Relaxed structures: β-Al0.75In0.25GaO3/β-AlIn0.5Ga0.5O3 on β-Al0.75In0.25GaO3(010)

Each layer is strained to the substrate's lattice, and an alloy is one ordered cell. In a superlattice, the layers' middles were held while the interfaces relaxed.

Bulk beta-AlIn0.5Ga0.5O3, strained in its (010) plane (AlIn0.5Ga0.5O3), relaxed in r2SCAN:
{"group": "P2/m", "cell": {"a": 5.79, "b": 3.097, "c": 12.268, "beta": 103.41}, "sites": [["Al", "2m", 0.2106, 0, 0.9172], ["Al", "2n", 0.2942, 0.5, 0.1431], ["Ga", "2n", 0.2033, 0.5, 0.4032], ["In", "2m", 0.3289, 0, 0.6675], ["O", "2m", 0.0999, 0, 0.1454], ["O", "2m", 0.2572, 0, 0.4872], ["O", "2m", 0.4548, 0, 0.8479], ["O", "2n", 0.0976, 0.5, 0.6766], ["O", "2n", 0.2495, 0.5, 0.9902], ["O", "2n", 0.4033, 0.5, 0.3063]]}

A superlattice of the two layers (24 Al, 21 Ga, 11 In and 84 O atoms), relaxed in r2SCAN:
140
Lattice="5.79 0 0 -2.8458 11.9334 0 0 0 21.418" pbc="T T T"
O 2.909 6.19 0.012
In -0.039 7.936 0.037
Al 1.303 1.75 1.491
O 1.464 3.73 1.509
O 4.346 3.918 1.49
Ga 0.048 4.915 1.532
Al 1.589 10.113 1.498
O -1.394 11.839 1.455
O 1.441 11.926 1.5
Ga 2.944 7.19 1.571
O 1.391 8.19 1.631
O -1.253 8.034 1.727
Ga 4.317 0.985 3.032
O 0.174 1.799 3.015
O 2.673 1.879 3.033
In 2.975 4.031 3.027
O 0.129 6.048 2.995
O 0.196 9.887 3.043
O 2.716 10.017 3.029
Ga -1.424 10.833 3.003
O 2.878 6.145 3.063
Al 0.011 7.973 3.083
Al 1.296 1.781 4.533
O 1.46 3.78 4.533
O 4.383 3.978 4.533
Ga 0.068 5.015 4.533
Ga 2.979 7.245 4.533
O -1.144 7.995 4.533
O 1.336 8.132 4.533
Al 1.54 10.032 4.533
O -1.395 11.853 4.533
O 1.42 11.862 4.533
Ga 4.305 0.977 6.044
O 0.162 1.795 6.044
O 2.674 1.9 6.044
In 2.978 4.077 6.044
O 0.144 6.068 6.044
O 2.919 6.204 6.044
Al 0.004 7.949 6.044
O 0.187 9.858 6.044
O 2.716 9.954 6.044
Ga -1.438 10.812 6.044
O -1.143 7.98 7.527
Al 1.297 1.771 7.558
O 1.458 3.774 7.558
O 4.387 3.979 7.558
Ga 0.072 5.018 7.564
Ga 2.981 7.23 7.557
O 1.345 8.138 7.559
Al 1.545 10.062 7.567
O -1.394 11.855 7.557
O 1.42 11.886 7.564
O 2.883 6.143 9.039
Al 0.014 7.979 9.003
O 0.194 9.898 9.05
Ga 4.321 0.982 9.092
O 0.181 1.788 9.089
O 2.676 1.875 9.067
In 2.975 4.024 9.067
O 0.138 6.05 9.102
O 2.708 10.052 9.078
Ga -1.422 10.847 9.095
O -1.247 8.033 10.368
Ga 2.945 7.191 10.535
O 1.397 8.202 10.471
Al 1.301 1.746 10.624
O 1.467 3.719 10.603
O 4.349 3.926 10.604
Ga 0.056 4.917 10.569
Al 1.592 10.132 10.618
O -1.384 11.837 10.65
O 4.293 0.027 10.661
O 0.15 1.75 12.147
O 2.726 1.847 12.122
In 2.95 4.025 12.127
O 2.911 6.19 12.098
In -0.034 7.936 12.07
O 0.202 10.074 12.119
O 2.78 10.109 12.134
Al 4.324 0.994 12.152
O 0.149 5.829 12.168
Al -1.409 10.909 12.154
O 4.312 0.097 13.68
Al 1.297 1.717 13.677
O 1.472 3.659 13.678
O 4.304 3.859 13.678
Ga 0.032 4.804 13.685
Ga 2.91 7.142 13.676
O -1.358 8.092 13.661
O 1.457 8.268 13.664
Al 1.638 10.197 13.689
O -1.378 11.815 13.675
Al 4.335 0.989 15.223
O 0.164 1.736 15.223
O 2.724 1.815 15.223
In 2.94 3.968 15.223
O 0.103 5.813 15.223
O 2.842 6.12 15.223
In 0.005 7.966 15.223
O 0.22 10.118 15.223
O 2.78 10.198 15.223
Al -1.391 10.945 15.223
O 4.317 0.117 16.772
Al 1.296 1.708 16.772
O 1.463 3.655 16.772
O 4.305 3.859 16.772
Ga 0.03 4.811 16.772
Ga 2.914 7.122 16.772
O -1.36 8.075 16.772
O 1.481 8.278 16.772
Al 1.648 10.225 16.772
O -1.373 11.816 16.772
Al 4.334 0.999 18.302
O 0.162 1.745 18.31
O 2.721 1.818 18.321
In 2.939 3.982 18.31
O 0.096 5.815 18.308
O 2.844 6.131 18.326
In -0.004 7.954 18.324
O 0.222 10.104 18.302
O 2.789 10.167 18.303
Al -1.389 10.927 18.308
O 4.312 0.06 19.799
Al 1.311 1.719 19.84
O 1.472 3.673 19.84
Ga 0.025 4.799 19.845
Al 1.643 10.179 19.838
O 4.301 3.85 19.854
Ga 2.909 7.151 19.864
O -1.368 8.109 19.875
O 1.452 8.264 19.872
O -1.383 11.811 19.851
Ga 4.32 1.002 21.378
O 0.187 1.791 21.376
O 2.671 1.871 21.399
In 2.938 4.037 21.396
O 0.144 5.831 21.354
O 0.201 10.073 21.408
O 2.777 10.105 21.395
Al -1.411 10.906 21.372
